Relaxed structures: P4/mmm K2PdCl4(100) on Fd-3m Ge(111)

2 cells of K2PdCl4(100) on 4 of Ge(111), with [010] along [1-21]; the film is strained by −0.3% and −1.1% in the plane and +0.4% along its normal. The learned potential PET-MAD placed the film on the substrate, for up to three pairs of terminations. DFT then relaxed up to 6 Å on each side of the interface, with the rest of the substrate held and the rest of the film rigid, and the same atoms of each slab alone.

The interface (24 Cl, 56 Ge, 4 H, 12 K and 6 Pd atoms), relaxed in r2SCAN+rVV10:
102
Lattice="0 6.9296 0 -8.0016 0 0 0 0 57.6" pbc="T T F"
H -5.991 1.156 6.825
H -1.99 1.156 6.825
H -7.991 4.621 6.825
H -3.99 4.621 6.825
Ge -5.992 1.157 8.367
Ge -1.992 1.157 8.367
Ge -7.993 4.622 8.367
Ge -3.992 4.622 8.367
Ge -7.994 2.312 9.146
Ge -3.993 2.312 9.146
Ge -5.993 5.776 9.146
Ge -1.992 5.776 9.146
Ge -7.994 2.311 11.591
Ge -3.993 2.311 11.591
Ge -5.994 5.775 11.591
Ge -1.993 5.775 11.591
Ge -7.995 0.001 12.413
Ge -3.994 0.001 12.413
Ge -5.994 3.465 12.413
Ge -1.994 3.465 12.413
Ge -4.001 0 14.862
Ge 0 0 14.862
Ge -6.001 3.465 14.862
Ge -2 3.465 14.862
Ge -6.001 1.155 15.679
Ge -2 1.155 15.679
Ge -4.001 4.62 15.679
Ge 0 4.62 15.679
Ge -6.001 1.155 18.129
Ge -2 1.155 18.129
Ge -4.001 4.62 18.129
Ge 0 4.62 18.129
Ge -4.001 2.31 18.946
Ge 0 2.31 18.946
Ge -6.001 5.775 18.946
Ge -2 5.775 18.946
Ge -4.001 2.31 21.396
Ge 0 2.31 21.396
Ge -6.001 5.775 21.396
Ge -2 5.775 21.396
Ge -4.001 0 22.212
Ge 0 0 22.212
Ge -6.001 3.465 22.212
Ge -2 3.465 22.212
Ge -5.999 3.386 24.602
Ge -1.999 3.402 24.597
Ge -7.988 6.827 24.737
Ge -4.011 6.826 24.737
Ge -1.999 1.109 25.423
Ge -6 1.115 25.494
Ge -7.996 4.432 25.545
Ge -4.002 4.432 25.547
Ge -1.998 1.81 27.758
Ge -5.999 1.817 27.853
Ge -7.988 3.283 27.86
Ge -4.01 3.282 27.862
Ge -7.974 5.622 28.495
Ge -4.023 5.621 28.496
Ge -1.997 6.729 29.27
Ge -5.998 6.757 29.388
K -1.986 3.127 30.788
Cl -7.864 1.406 31.97
Cl -4.108 1.406 31.97
Cl -7.831 4.707 32.006
Cl -4.14 4.708 32.006
Pd -7.893 3.039 33.617
Pd -4.078 3.039 33.617
K -1.984 6.502 33.57
K -5.985 6.518 33.71
Cl -7.997 1.397 35.253
Cl -3.971 1.397 35.252
Cl -7.986 4.658 35.273
Cl -3.982 4.659 35.273
K -5.984 3.014 37.124
K -1.983 3.014 37.124
Cl -7.984 1.384 38.998
Cl -3.984 1.384 38.998
Cl -7.984 4.644 38.997
Cl -3.984 4.644 38.997
Pd -7.984 3.014 40.64
Pd -3.984 3.014 40.64
K -5.984 6.479 40.64
K -1.983 6.479 40.64
Cl -7.984 1.384 42.282
Cl -3.984 1.384 42.282
Cl -7.984 4.644 42.282
Cl -3.984 4.644 42.282
K -5.984 3.014 44.156
K -1.983 3.014 44.156
Cl -8 1.384 46.01
Cl -3.969 1.381 46.009
Cl -7.998 4.646 46.011
Cl -3.968 4.643 46.013
K -5.988 6.481 47.595
Pd -7.997 3.014 47.661
Pd -3.971 3.011 47.661
K -1.982 6.479 47.672
Cl -7.989 1.368 49.297
Cl -3.994 1.359 49.296
Cl -7.977 4.666 49.291
Cl -3.987 4.662 49.294
K -5.985 3.012 50.797

The strained slab of P4/mmm K2PdCl4(100) alone (24 Cl, 12 K and 6 Pd atoms), relaxed in r2SCAN+rVV10:
42
Lattice="0 6.9296 0 -8.0016 0 0 0 0 33.6" pbc="T T F"
K -1.949 2.855 6.645
Cl -7.957 1.202 8.139
Cl -3.954 1.219 8.143
Cl -7.954 4.509 8.141
Cl -3.939 4.52 8.143
Pd -7.938 2.856 9.771
Pd -3.961 2.87 9.775
K -5.959 6.329 9.76
K -1.954 6.33 9.845
Cl -7.942 1.229 11.427
Cl -3.975 1.238 11.427
Cl -7.941 4.485 11.423
Cl -3.969 4.497 11.429
K -5.961 2.86 13.282
K -1.96 2.86 13.282
Cl -7.961 1.231 15.156
Cl -3.96 1.231 15.156
Cl -7.961 4.49 15.156
Cl -3.96 4.49 15.156
Pd -7.961 2.86 16.798
Pd -3.96 2.86 16.798
K -5.961 6.325 16.798
K -1.96 6.325 16.798
Cl -7.961 1.23 18.441
Cl -3.96 1.23 18.441
Cl -7.961 4.49 18.441
Cl -3.96 4.49 18.441
K -5.961 2.86 20.314
K -1.96 2.86 20.314
Cl -7.976 1.23 22.168
Cl -3.946 1.227 22.167
Cl -7.975 4.492 22.169
Cl -3.945 4.489 22.171
Pd -7.973 2.86 23.82
Pd -3.948 2.857 23.819
K -5.964 6.327 23.753
K -1.959 6.325 23.83
Cl -7.953 4.512 25.449
Cl -7.965 1.214 25.455
Cl -3.971 1.206 25.454
Cl -3.964 4.508 25.452
K -5.961 2.858 26.955
